Relaxed point defects in Er3GaS6 (Cmc21)

Each is one defect in a periodic cell, named by the atoms that it adds and removes. Nearby atoms may have rearranged, and its site needn't be the most stable one. Unless it was free, the lattice is the bulk crystal's, which may come from another functional.

Er in place of one S atom (Er19Ga6S35, charge +2, atomic moments summing to 0.6 μB), loosely relaxed in r2SCAN:
60
Lattice="-5.2903 6.5735 -6.3904 -5.2903 -6.5735 -6.3904 -10.5806 0 6.3904" pbc="T T T"
S -12.178 0.366 -10.78
Er -10.768 -1.484 -9.424
Er -13.959 1.237 -8.918
S -15.906 -0.62 -7.895
S -8.888 -0.325 -7.914
S -7.129 -3.435 -7.679
S -12.285 -0.486 -7.618
S -8.874 3.089 -7.521
S -19.211 0.083 -7.163
Er -10.571 1.258 -6.386
Er -5.485 -5.069 -6.317
Ga -14.191 1.761 -6.004
Er -17.701 -1.591 -5.852
Er -14.005 -1.268 -5.862
Er -7.361 -1.294 -5.861
Er -8.638 5.288 -5.778
Ga -10.581 -3.932 -5.578
Ga -5.329 2.71 -5.524
S -10.592 3.674 -4.656
S -15.777 -2.965 -4.584
S -5.406 -2.797 -4.63
S -5.338 0.593 -4.616
S -12.386 -3.046 -4.527
S -8.941 0.341 -4.513
S -16.231 0.4 -4.54
S -12.39 0.448 -4.464
S -8.826 -3.092 -4.445
S -14.245 3.439 -4.408
S -7.161 3.456 -4.41
Er -10.643 -1.366 -3.173
Er -12.509 -5.233 -2.867
Er -7.312 1.241 -2.595
Er -3.385 1.301 -2.606
Er -13.965 1.304 -2.53
Er -17.813 1.451 -2.496
Ga -5.299 -2.623 -2.37
Ga -15.954 -2.508 -2.395
Ga -10.567 3.842 -2.423
S -10.698 -3.714 -1.573
S -5.31 -0.538 -1.43
S -15.935 -0.443 -1.376
S -5.343 2.8 -1.438
S -15.857 2.964 -1.386
S -8.886 -0.487 -1.294
S -12.348 -0.443 -1.28
S -7.072 -3.561 -1.219
S -14.175 -3.373 -1.208
S -1.688 -0.318 -1.244
S -12.337 2.98 -1.234
S -8.859 2.98 -1.203
Er -10.582 1.186 0.016
Er -12.275 -4.493 0.363
Er -7.3 -1.405 0.619
Er -14.043 -1.154 0.646
S -5.293 0.509 1.724
S -12.342 0.466 1.91
S -8.961 0.216 1.995
S -14.168 3.644 2.009
S -12.677 -2.871 2.258
Er -10.747 -1.358 3.213

Er in place of one S atom (Er19Ga6S35, charge +4, atomic moments summing to 0.6 μB), loosely relaxed in r2SCAN:
60
Lattice="-5.2903 6.5735 -6.3904 -5.2903 -6.5735 -6.3904 -10.5806 0 6.3904" pbc="T T T"
S -12.203 0.592 -10.79
Er -10.527 -1.232 -9.569
Er -13.91 1.274 -8.901
S -15.856 -0.59 -7.837
S -12.317 -0.536 -7.696
S -8.831 -0.258 -7.709
S -7.037 -3.534 -7.516
S -12.246 2.881 -7.467
Er -10.667 1.125 -6.291
Er -17.816 -1.288 -5.859
Er -13.923 -1.396 -5.816
Er -7.279 -1.22 -5.826
Ga -15.737 2.552 -5.633
Ga -5.276 2.684 -5.618
Ga -10.573 -3.927 -5.549
Er -8.579 5.492 -5.48
S -15.799 0.478 -4.677
S -15.925 -2.846 -4.552
S -19.42 0.406 -4.562
S -5.333 0.6 -4.648
S -10.468 3.666 -4.615
S -12.34 0.303 -4.467
S -8.913 0.431 -4.507
S -7.017 3.636 -4.478
S -12.327 -3.073 -4.39
S -8.783 -3.042 -4.416
S -14.045 3.45 -4.413
S -5.279 -2.678 -4.343
Er -10.558 -1.324 -3.181
Er -7.282 1.555 -2.768
Er -12.535 -5.252 -2.676
Er -17.679 1.11 -2.742
Er -3.196 -2.213 -2.608
Er -13.876 1.306 -2.604
Er -3.365 1.461 -2.562
Ga -6.539 -2.053 -2.51
Ga -10.584 3.858 -2.356
Ga -15.879 -2.686 -2.314
S -8.235 -0.724 -1.689
S -15.983 2.859 -1.486
S -10.579 -3.723 -1.449
S -15.823 -0.548 -1.444
S -5.319 2.867 -1.404
S -14.135 6.214 -1.373
S -4.96 -0.754 -1.29
S -14.105 -3.532 -1.174
S -1.7 -0.569 -1.193
S -12.12 -0.324 -1.225
S -12.442 3.118 -1.224
S -8.954 2.841 -1.131
Er -15.836 -5.339 -0.002
Er -10.86 1.482 0.304
Er -13.936 -1.277 0.389
Er -7.13 -1.405 0.675
S -8.87 0.342 1.687
S -5.287 0.553 1.826
S -12.286 -3.137 1.882
S -14.093 3.519 1.957
S -12.445 0.159 2.086
Er -10.379 -1.338 3.17

Er in place of one S atom (Er19Ga6S35, charge -2, atomic moments summing to 0.7 μB), loosely relaxed in r2SCAN:
60
Lattice="-5.2903 6.5735 -6.3904 -5.2903 -6.5735 -6.3904 -10.5806 0 6.3904" pbc="T T T"
S -12.142 0.706 -10.778
Er -10.513 -1.366 -9.462
Ga -10.292 1.495 -9.409
S -12.438 -0.524 -7.78
S -7.014 -3.466 -7.664
S -8.714 -0.386 -7.669
S -15.917 -0.396 -7.627
Er -10.685 1.093 -6.504
S -9.882 3.544 -6.019
Er -17.759 -1.35 -5.891
Er -13.965 -1.314 -5.833
Er -7.169 -1.236 -5.745
Er -8.487 5.603 -5.566
Ga -10.56 -3.874 -5.546
Ga -5.259 2.66 -5.468
S -5.271 -2.879 -4.819
S -15.85 -2.803 -4.574
S -19.394 0.409 -4.566
S -15.934 0.834 -4.575
S -8.783 -3.003 -4.456
S -12.313 0.392 -4.523
S -8.883 0.463 -4.485
S -5.312 0.57 -4.509
S -12.331 -3.036 -4.437
S -7.005 3.653 -4.366
S -14.015 3.546 -4.322
Er -10.546 -1.287 -3.15
Ga -10.74 4.064 -2.681
Er -12.482 -5.301 -2.608
Er -17.632 1.231 -2.634
Er -13.872 1.386 -2.575
Er -3.337 1.381 -2.593
Er -8.715 -5.185 -2.499
Er -7.299 1.415 -2.536
Ga -15.813 -2.546 -2.344
Er -4.789 -2.45 -2.229
S -10.59 -3.631 -1.59
S -15.758 -0.497 -1.361
S -5.26 3 -1.405
S -14.033 -3.539 -1.278
S -7.108 -3.518 -1.309
S -8.762 -0.454 -1.27
S -12.257 -0.383 -1.298
S -5.281 -0.134 -1.268
S -15.874 2.852 -1.308
S -14.175 6.165 -1.31
S -1.742 -0.354 -1.199
S -8.914 3.069 -1.213
S -12.341 3.028 -1.086
Er -15.841 -5.205 -0.087
Er -10.52 1.27 0.02
Er -7.094 -1.472 0.594
Er -13.522 -1.652 0.731
Ga -10.853 -3.378 0.778
S -8.772 0.357 1.869
S -5.217 0.556 1.869
S -12.232 0.383 1.954
S -14.052 3.533 2.023
S -12.953 -2.844 3.08
Er -10.553 -1.344 3.234

Er in place of one S atom (Er19Ga6S35, charge -4, atomic moments summing to 0.7 μB), loosely relaxed in r2SCAN:
60
Lattice="-5.2903 6.5735 -6.3904 -5.2903 -6.5735 -6.3904 -10.5806 0 6.3904" pbc="T T T"
Er -10.545 -1.289 -9.42
Ga -10.198 1.518 -9.299
S -12.528 -0.536 -7.752
S -7.044 -3.565 -7.66
S -8.675 -0.406 -7.692
S -15.986 -0.382 -7.582
Er -10.677 1.103 -6.601
S -9.949 3.58 -5.974
Er -17.829 -1.4 -5.905
Er -14.005 -1.254 -5.762
Er -7.186 -1.26 -5.734
Ga -10.611 -3.902 -5.557
Ga -5.278 2.702 -5.512
Er -8.486 5.561 -5.443
S -5.317 -2.852 -4.716
S -19.399 0.404 -4.58
S -5.284 0.577 -4.638
S -15.785 0.884 -4.57
S -8.841 -2.996 -4.473
S -15.887 -2.783 -4.545
S -12.255 0.398 -4.519
S -8.872 0.461 -4.496
S -6.873 -5.831 -4.406
S -12.368 -3.039 -4.418
S -7.011 3.643 -4.324
S -13.66 3.599 -4.143
Er -10.58 -1.288 -3.155
Er -17.617 1.247 -2.702
Er -12.528 -5.298 -2.576
Er -3.443 1.245 -2.621
Er -13.822 1.403 -2.592
Ga -10.634 4.051 -2.636
Er -8.699 -5.144 -2.509
Er -7.342 1.408 -2.511
Ga -15.835 -2.611 -2.306
Er -4.38 -2.364 -2.241
S -10.623 -3.632 -1.606
S -7.013 -3.512 -1.42
S -15.798 -0.528 -1.38
S -15.897 2.875 -1.369
S -5.281 2.992 -1.411
S -8.839 -0.485 -1.287
S -12.312 -0.404 -1.262
S -5.443 -0.154 -1.341
S -14.263 6.143 -1.319
S -14.07 -3.54 -1.181
S -1.93 -0.584 -1.24
S -8.867 3.027 -1.08
S -12.312 3.007 -1.048
Er -15.901 -5.251 -0.073
Er -10.531 1.236 0.043
Er -7.053 -1.483 0.475
Ga -10.564 -3.284 0.796
Er -13.852 -1.303 0.814
S -8.744 0.349 1.84
S -5.246 0.546 1.894
S -12.18 0.461 2.002
S -14.107 3.546 2.052
S -12.756 -2.925 2.665
Er -10.515 -1.406 3.123

Ga in place of one S atom (Er18Ga7S35, charge +1), loosely relaxed in r2SCAN:
60
Lattice="-5.2903 6.5735 -6.3904 -5.2903 -6.5735 -6.3904 -10.5806 0 6.3904" pbc="T T T"
S -12.193 0.557 -10.794
Er -10.544 -1.238 -9.509
S -15.912 -0.582 -7.829
S -7.107 -3.539 -7.681
S -8.86 -0.054 -7.694
S -12.317 -0.416 -7.648
Ga -8.132 3.599 -7.447
Er -10.71 1.3 -6.228
Er -17.864 -1.403 -5.903
Er -13.948 -1.387 -5.823
Er -7.293 -1.251 -5.845
Ga -15.823 2.65 -5.612
Ga -10.577 -3.907 -5.547
Ga -5.404 2.675 -5.461
Er -8.645 5.479 -5.486
S -5.356 -2.841 -4.844
S -15.919 -2.902 -4.659
S -15.831 0.502 -4.717
S -19.444 0.332 -4.612
S -5.361 0.527 -4.633
S -10.572 3.705 -4.613
S -12.367 0.353 -4.463
S -8.899 0.434 -4.463
S -12.349 -3.063 -4.404
S -8.812 -3.011 -4.427
S -14.106 3.502 -4.399
S -7.072 3.606 -4.235
Er -10.576 -1.305 -3.164
Er -17.725 1.164 -2.906
Er -12.552 -5.296 -2.626
Ga -4.897 -2.801 -2.576
Er -3.399 1.244 -2.584
Er -13.952 1.265 -2.624
Er -7.255 1.273 -2.57
Er -8.552 -5.172 -2.539
Ga -15.898 -2.688 -2.417
Ga -10.639 3.883 -2.362
S -10.565 -3.716 -1.454
S -15.897 -0.547 -1.519
S -5.164 -0.618 -1.377
S -16.231 2.884 -1.368
S -5.295 2.854 -1.4
S -14.209 6.137 -1.358
S -14.122 -3.543 -1.279
S -6.803 -3.507 -1.313
S -8.849 -0.465 -1.298
S -1.808 -0.524 -1.261
S -12.322 -0.427 -1.313
S -12.418 2.985 -1.229
S -8.883 2.993 -1.213
Er -15.885 -5.263 -0.029
Er -10.604 1.231 0.032
Er -13.943 -1.335 0.543
Er -7.181 -1.341 0.535
S -5.29 0.582 1.847
S -12.327 -3.091 1.918
S -12.347 0.368 1.908
S -8.842 0.37 1.85
S -14.158 3.499 1.97
Er -10.593 -1.279 3.161

Ga in place of one S atom (Er18Ga7S35, charge +3), loosely relaxed in r2SCAN:
60
Lattice="-5.2903 6.5735 -6.3904 -5.2903 -6.5735 -6.3904 -10.5806 0 6.3904" pbc="T T T"
S -11.8 0.276 -10.736
Ga -9.284 0.073 -10.568
Er -11.15 -1.825 -9.067
S -9.021 -0.295 -8.094
S -15.846 -0.555 -7.861
S -7.126 -3.427 -7.78
S -12.455 -0.278 -7.552
S -8.792 3.088 -7.623
Er -5.418 -5.04 -6.495
Er -10.607 1.355 -6.381
Er -17.651 -1.392 -6.006
Er -7.252 -1.345 -5.974
Er -8.604 5.216 -5.824
Er -13.928 -1.334 -5.698
Ga -15.853 2.659 -5.587
Ga -5.278 2.792 -5.565
Ga -10.553 -4.015 -5.465
S -15.873 -2.9 -4.654
S -5.29 -2.79 -4.689
S -8.838 0.28 -4.662
S -15.955 0.538 -4.651
S -5.17 0.667 -4.662
S -10.573 3.685 -4.655
S -8.736 -3.107 -4.476
S -12.272 0.4 -4.465
S -7.204 3.351 -4.473
S -12.309 -3.093 -4.393
S -14.115 3.524 -4.41
S -3.74 4.058 -4.396
Er -10.564 -1.317 -3.182
Er -7.266 1.151 -2.676
Er -12.534 -5.243 -2.551
Er -8.6 -5.199 -2.642
Er -3.333 1.215 -2.612
Er -13.867 1.318 -2.611
Er -17.669 1.512 -2.598
Ga -15.857 -2.554 -2.437
Ga -5.281 -2.644 -2.415
Ga -10.509 3.911 -2.411
S -5.273 -0.561 -1.481
S -10.544 -3.724 -1.446
S -15.902 -0.462 -1.45
S -15.791 2.965 -1.422
S -7.03 -3.496 -1.261
S -14.128 -3.427 -1.257
S -12.265 -0.393 -1.296
S -8.854 -0.44 -1.313
S -1.727 -0.335 -1.253
S -5.291 2.625 -1.329
S -8.725 3.056 -1.281
S -12.274 3.032 -1.24
S -14.2 6.333 -1.096
Er -10.508 1.265 0.022
Er -7.218 -1.332 0.589
Er -13.881 -1.223 0.581
S -5.154 0.459 1.793
S -8.791 0.379 1.936
S -12.245 0.463 1.914
S -12.338 -3.026 1.955
Er -10.534 -1.244 3.258

Ga in place of one S atom (Er18Ga7S35, charge +5), relaxed in r2SCAN:
60
Lattice="-5.2903 6.5735 -6.3904 -5.2903 -6.5735 -6.3904 -10.5806 0 6.3904" pbc="T T T"
S -11.851 0.208 -10.654
Ga -9.362 -0.079 -10.512
Er -11.37 -1.782 -8.833
S -9.082 -0.287 -8.083
S -7.101 -3.442 -7.784
S -15.81 -0.548 -7.813
S -8.759 3.172 -7.686
S -12.389 -0.103 -7.09
Er -5.388 -5.08 -6.47
Er -10.407 1.54 -6.377
Er -17.726 -1.351 -5.978
Er -7.261 -1.376 -6.025
Er -8.559 5.262 -5.844
Er -13.993 -1.472 -5.595
Ga -15.887 2.659 -5.587
Ga -10.496 -4.106 -5.491
Ga -5.342 2.814 -5.527
S -5.283 -2.791 -4.719
S -8.856 0.207 -4.655
S -5.201 0.652 -4.717
S -15.968 -2.946 -4.647
S -15.962 0.555 -4.644
S -10.576 3.688 -4.646
S -8.615 -3.264 -4.521
S -14.115 3.542 -4.461
S -12.219 -3.145 -4.408
S -7.24 3.37 -4.417
S -3.785 4.009 -4.338
S -12.346 0.112 -3.833
Er -10.259 -1.588 -3.181
Er -3.289 1.291 -2.784
Er -7.209 1.15 -2.715
Er -17.77 1.495 -2.66
Er -12.506 -5.286 -2.572
Er -14.096 1.628 -2.581
Er -8.541 -5.252 -2.536
Ga -5.284 -2.579 -2.454
Ga -15.87 -2.555 -2.437
Ga -10.496 3.954 -2.403
S -12.268 -0.28 -1.736
S -5.242 -0.515 -1.514
S -15.92 -0.44 -1.488
S -10.517 -3.751 -1.442
S -15.964 3.062 -1.391
S -6.992 -3.454 -1.273
S -14.115 -3.443 -1.311
S -8.832 -0.389 -1.301
S -1.732 -0.254 -1.34
S -5.215 2.608 -1.347
S -8.626 3.168 -1.308
S -12.253 3.066 -1.227
S -14.214 6.312 -1.15
Er -10.395 1.367 -0.008
Er -13.985 -1.326 0.437
Er -7.171 -1.286 0.571
S -12.271 0.354 1.595
S -5.125 0.399 1.823
S -12.38 -3.033 1.909
S -8.788 0.402 1.915
Er -10.573 -1.212 3.185

Ga in place of one S atom (Er18Ga7S35, charge -1), loosely relaxed in r2SCAN:
60
Lattice="-5.2903 6.5735 -6.3904 -5.2903 -6.5735 -6.3904 -10.5806 0 6.3904" pbc="T T T"
S -12.266 0.504 -10.892
Er -10.547 -1.204 -9.564
S -15.881 -0.523 -7.836
S -7.079 -3.609 -7.692
S -12.294 -0.345 -7.692
S -8.864 -0.199 -7.707
Ga -8.268 3.314 -7.629
Er -10.593 1.422 -6.317
Er -7.256 -1.254 -5.854
Er -17.833 -1.322 -5.833
Er -13.911 -1.288 -5.829
Ga -10.585 -3.889 -5.584
Ga -15.815 2.671 -5.639
Ga -5.284 2.699 -5.555
Er -8.691 5.334 -5.609
S -5.367 -2.822 -4.821
S -15.87 -2.859 -4.656
S -15.809 0.531 -4.706
S -5.304 0.562 -4.665
S -19.415 0.417 -4.567
S -10.591 3.724 -4.608
S -8.823 -2.991 -4.459
S -12.268 0.431 -4.52
S -8.848 0.451 -4.491
S -12.351 -3.026 -4.429
S -14.084 3.535 -4.426
S -7.004 3.593 -4.334
Er -10.573 -1.26 -3.201
Er -17.7 1.24 -2.725
Er -12.538 -5.278 -2.638
Er -8.577 -5.168 -2.594
Er -3.413 1.216 -2.596
Er -13.907 1.301 -2.622
Er -7.234 1.32 -2.581
Ga -15.889 -2.69 -2.407
Ga -5.039 -2.663 -2.435
Ga -10.59 3.925 -2.352
S -10.577 -3.684 -1.507
S -15.868 -0.571 -1.487
S -5.382 -0.426 -1.414
S -15.751 2.843 -1.427
S -5.267 2.926 -1.433
S -14.107 -3.545 -1.269
S -6.993 -3.466 -1.255
S -1.899 -0.711 -1.328
S -12.318 -0.415 -1.312
S -8.903 -0.392 -1.311
S -14.187 6.159 -1.333
S -12.337 3.033 -1.216
S -8.826 3.055 -1.196
Er -15.868 -5.268 -0.001
Er -10.601 1.272 0.034
Er -7.228 -1.3 0.512
Er -13.93 -1.347 0.575
S -5.29 0.595 1.807
S -12.301 -3.095 1.915
S -12.315 0.373 1.919
S -8.861 0.389 1.872
S -14.101 3.543 2.003
Er -10.589 -1.346 3.203

Ga in place of one S atom (Er18Ga7S35, charge -3), loosely relaxed in r2SCAN:
60
Lattice="-5.2903 6.5735 -6.3904 -5.2903 -6.5735 -6.3904 -10.5806 0 6.3904" pbc="T T T"
S -12.292 0.404 -10.896
Er -10.581 -1.301 -9.578
S -15.859 -0.571 -7.821
S -12.307 -0.454 -7.702
S -8.846 -0.456 -7.698
S -7.054 -3.518 -7.602
S -8.806 2.98 -7.576
Er -10.568 1.292 -6.417
Er -8.645 5.27 -5.889
Er -17.823 -1.316 -5.803
Er -13.924 -1.304 -5.804
Er -7.213 -1.332 -5.755
Ga -10.561 -3.94 -5.617
Ga -15.863 2.645 -5.56
Ga -5.3 2.605 -5.584
S -5.29 -2.956 -4.726
S -15.876 -2.858 -4.614
S -15.873 0.515 -4.65
S -5.277 0.516 -4.615
S -10.57 3.729 -4.589
S -19.412 0.398 -4.503
S -12.317 0.428 -4.515
S -8.863 0.399 -4.51
S -12.333 -3.039 -4.449
S -8.83 -3.035 -4.402
S -14.113 3.512 -4.408
S -7.03 3.514 -4.421
Er -10.603 -1.27 -3.208
Er -12.49 -5.285 -2.671
Er -8.604 -5.266 -2.602
Er -17.871 1.324 -2.555
Er -13.944 1.301 -2.618
Er -7.253 1.305 -2.557
Er -3.331 1.294 -2.566
Ga -15.886 -2.648 -2.365
Ga -10.571 3.879 -2.363
Ga -5.299 -2.358 -2.345
S -15.863 2.858 -1.47
S -5.288 2.98 -1.461
S -10.6 -3.738 -1.418
S -15.886 -0.529 -1.439
S -14.106 -3.545 -1.282
S -12.383 -0.453 -1.332
S -8.987 -0.448 -1.318
S -1.595 -0.412 -1.311
Ga -5.288 -0.239 -1.258
S -14.081 6.162 -1.324
S -7.062 -3.608 -1.194
S -12.346 3.007 -1.21
S -8.844 3.017 -1.14
Er -15.848 -5.279 0.018
Er -10.616 1.209 0.008
Er -7.197 -1.33 0.466
Er -13.966 -1.349 0.618
S -5.275 0.59 1.836
S -12.315 0.367 1.874
S -8.854 0.399 1.86
S -14.108 3.521 1.942
S -12.338 -3.059 1.98
Er -10.554 -1.279 3.201

Ga in place of one S atom (Er18Ga7S35, charge +2, atomic moments summing to 0.6 μB), loosely relaxed in r2SCAN:
60
Lattice="-5.2903 6.5735 -6.3904 -5.2903 -6.5735 -6.3904 -10.5806 0 6.3904" pbc="T T T"
S -12.224 0.531 -10.819
Er -10.569 -1.259 -9.524
S -15.912 -0.578 -7.847
Ga -7.983 3.751 -7.764
S -12.332 -0.419 -7.663
S -8.865 -0.127 -7.693
S -7.079 -3.57 -7.642
Er -10.709 1.248 -6.236
Er -17.85 -1.405 -5.904
Er -13.949 -1.395 -5.821
Er -7.292 -1.278 -5.826
Ga -10.59 -3.896 -5.56
Ga -15.846 2.636 -5.57
Ga -5.396 2.65 -5.479
Er -8.671 5.477 -5.513
S -5.316 -2.848 -4.736
S -15.828 0.485 -4.708
S -15.918 -2.907 -4.643
S -19.429 0.324 -4.582
S -5.355 0.519 -4.63
S -10.573 3.695 -4.649
S -12.362 0.342 -4.462
S -8.9 0.412 -4.471
S -12.351 -3.065 -4.396
S -8.817 -3.033 -4.419
S -14.103 3.502 -4.402
S -7.111 3.584 -4.335
Er -10.578 -1.316 -3.149
Er -17.684 1.072 -2.854
Er -12.544 -5.28 -2.605
Er -8.592 -5.197 -2.553
Er -13.936 1.252 -2.618
Er -7.28 1.296 -2.584
Er -3.403 1.299 -2.623
Ga -5.08 -2.635 -2.487
Ga -15.882 -2.709 -2.399
Ga -10.627 3.888 -2.39
S -15.88 -0.572 -1.484
S -10.566 -3.713 -1.412
S -5.198 -0.558 -1.384
S -16.197 2.877 -1.381
S -5.309 2.869 -1.419
S -6.818 -3.521 -1.286
S -8.84 -0.457 -1.297
S -1.827 -0.544 -1.291
S -12.318 -0.429 -1.299
S -12.409 2.997 -1.251
S -14.217 6.145 -1.343
S -14.11 -3.541 -1.229
S -8.879 3.008 -1.228
Er -15.845 -5.271 0.01
Er -10.601 1.248 0.019
Er -13.928 -1.325 0.572
Er -7.213 -1.318 0.574
S -5.301 0.579 1.822
S -12.324 0.378 1.913
S -8.835 0.406 1.857
S -12.347 -3.098 2.011
S -14.164 3.497 1.958
Er -10.536 -1.257 3.131

Ga in place of one S atom (Er18Ga7S35, charge +6, atomic moments summing to 0.6 μB), relaxed in r2SCAN:
60
Lattice="-5.2903 6.5735 -6.3904 -5.2903 -6.5735 -6.3904 -10.5806 0 6.3904" pbc="T T T"
S -11.783 0.193 -10.658
Ga -9.494 -0.323 -10.505
Er -11.509 -1.82 -8.744
S -9.109 -0.26 -8.185
S -7.134 -3.399 -7.833
S -15.789 -0.548 -7.835
S -8.76 3.19 -7.705
S -12.419 -0.054 -7.06
Er -5.452 -4.992 -6.482
Er -10.416 1.579 -6.392
Er -17.646 -1.426 -6.048
Er -7.25 -1.381 -6.031
Er -8.583 5.259 -5.88
Er -13.966 -1.474 -5.554
Ga -15.887 2.646 -5.576
Ga -10.483 -4.113 -5.495
Ga -5.368 2.815 -5.539
S -5.287 -2.767 -4.728
S -8.86 0.204 -4.699
S -5.199 0.669 -4.723
S -10.578 3.691 -4.661
S -15.938 -2.971 -4.645
S -15.985 0.539 -4.641
S -8.597 -3.272 -4.529
S -14.119 3.531 -4.453
S -12.202 -3.162 -4.398
S -7.252 3.385 -4.426
S -3.737 3.981 -4.395
S -12.33 0.1 -3.801
Er -10.244 -1.59 -3.181
Er -3.291 1.272 -2.781
Er -7.204 1.15 -2.731
Er -17.752 1.526 -2.656
Er -14.092 1.611 -2.585
Er -12.51 -5.274 -2.529
Er -8.562 -5.216 -2.527
Ga -5.295 -2.56 -2.463
Ga -15.874 -2.526 -2.445
Ga -10.457 3.955 -2.427
S -12.258 -0.297 -1.707
S -5.241 -0.5 -1.524
S -15.926 -0.42 -1.487
S -10.517 -3.741 -1.429
S -5.195 2.62 -1.355
S -15.953 3.076 -1.393
S -14.134 -3.425 -1.317
S -6.998 -3.429 -1.281
S -8.82 -0.369 -1.302
S -1.725 -0.236 -1.328
S -12.205 3.029 -1.269
S -8.582 3.195 -1.315
S -14.22 6.375 -0.978
Er -10.378 1.352 0.018
Er -13.975 -1.313 0.423
Er -7.179 -1.281 0.582
S -12.255 0.339 1.612
S -5.106 0.398 1.823
S -12.396 -3.051 1.902
S -8.788 0.371 1.98
Er -10.584 -1.231 3.215

Ga in place of one S atom (Er18Ga7S35, charge -2, atomic moments summing to 0.7 μB), loosely relaxed in r2SCAN:
60
Lattice="-5.2903 6.5735 -6.3904 -5.2903 -6.5735 -6.3904 -10.5806 0 6.3904" pbc="T T T"
S -12.278 0.412 -10.891
Er -10.57 -1.302 -9.573
S -15.857 -0.549 -7.824
S -12.303 -0.452 -7.706
S -8.85 -0.455 -7.692
S -7.037 -3.519 -7.601
S -8.829 3.005 -7.585
Er -10.578 1.298 -6.418
Er -8.592 5.281 -5.856
Er -17.815 -1.316 -5.802
Er -13.923 -1.297 -5.801
Er -7.219 -1.334 -5.759
Ga -10.561 -3.945 -5.614
Ga -15.871 2.639 -5.564
Ga -5.291 2.582 -5.542
S -5.292 -2.978 -4.747
S -15.872 -2.858 -4.613
S -15.874 0.519 -4.642
S -5.283 0.481 -4.559
S -10.576 3.742 -4.619
S -12.334 -3.048 -4.458
S -19.409 0.388 -4.501
S -12.321 0.431 -4.513
S -8.874 0.398 -4.513
S -8.833 -3.039 -4.407
S -14.118 3.511 -4.411
S -7.029 3.513 -4.414
Er -10.619 -1.275 -3.214
Er -12.494 -5.277 -2.659
Er -8.591 -5.252 -2.593
Er -13.949 1.296 -2.611
Er -3.257 1.304 -2.56
Er -17.873 1.328 -2.549
Er -7.329 1.316 -2.55
Ga -15.871 -2.641 -2.366
Ga -5.305 -2.4 -2.426
Ga -10.587 3.917 -2.384
S -5.287 2.908 -1.465
S -10.595 -3.73 -1.423
S -15.886 -0.53 -1.428
S -15.866 2.836 -1.414
S -14.095 -3.542 -1.277
S -12.384 -0.443 -1.327
S -9 -0.446 -1.313
S -1.586 -0.427 -1.306
Ga -5.289 -0.244 -1.297
S -14.075 6.158 -1.331
S -7.054 -3.577 -1.199
S -12.346 3.025 -1.232
S -8.863 3.039 -1.164
Er -15.828 -5.289 0.012
Er -10.628 1.232 0
Er -7.256 -1.305 0.5
Er -13.959 -1.356 0.616
S -5.273 0.565 1.8
S -12.304 0.363 1.873
S -8.863 0.418 1.863
S -12.334 -3.059 1.991
S -14.1 3.511 1.952
Er -10.545 -1.283 3.199

Ga in place of one Er atom (Er17Ga7S36, charge -1, atomic moments summing to 0.7 μB), loosely relaxed in r2SCAN:
60
Lattice="-5.2903 6.5735 -6.3904 -5.2903 -6.5735 -6.3904 -10.5806 0 6.3904" pbc="T T T"
S -12.29 0.456 -10.891
Er -10.583 -1.259 -9.563
S -15.893 -0.541 -7.845
S -12.331 -0.396 -7.688
S -8.886 -0.402 -7.669
S -7.07 -3.522 -7.616
S -8.823 3.048 -7.6
Er -10.597 1.292 -6.361
Er -17.829 -1.32 -5.805
Er -13.936 -1.312 -5.79
Er -7.158 -1.262 -5.803
Er -8.635 5.308 -5.806
Ga -10.556 -3.899 -5.581
Ga -15.803 2.627 -5.587
Ga -5.356 2.659 -5.548
S -5.188 -2.799 -4.657
S -15.844 0.52 -4.672
S -15.892 -2.871 -4.624
S -5.403 0.617 -4.552
S -10.585 3.73 -4.628
S -19.433 0.407 -4.507
S -12.323 0.413 -4.472
S -8.883 0.413 -4.501
S -12.328 -3.044 -4.427
S -8.804 -3.019 -4.424
S -14.086 3.521 -4.399
S -7.089 3.605 -4.393
Er -10.592 -1.275 -3.169
Er -3.365 1.283 -2.662
Er -12.554 -5.261 -2.608
Er -8.627 -5.247 -2.621
Er -17.829 1.285 -2.602
Er -7.259 1.331 -2.622
Er -13.96 1.252 -2.546
Ga -15.906 -2.602 -2.367
Ga -5.259 -2.644 -2.418
Ga -10.602 3.914 -2.375
S -15.972 -0.478 -1.519
S -10.577 -3.717 -1.44
S -5.292 -0.543 -1.433
S -15.895 2.872 -1.417
S -5.295 2.866 -1.435
S -14.141 -3.538 -1.271
S -12.332 -0.471 -1.278
S -8.865 -0.404 -1.305
S -1.724 -0.389 -1.304
S -14.152 6.159 -1.301
S -7.034 -3.516 -1.249
S -12.356 3.023 -1.223
S -8.855 3.045 -1.204
Er -15.863 -5.254 0.004
Er -10.626 1.25 0.03
Ga -13.569 -1.553 0.594
Er -7.243 -1.308 0.574
S -5.283 0.555 1.748
S -12.331 0.341 1.871
S -8.858 0.405 1.885
S -12.27 -3.084 1.951
S -14.141 3.535 1.965
Er -10.588 -1.275 3.212
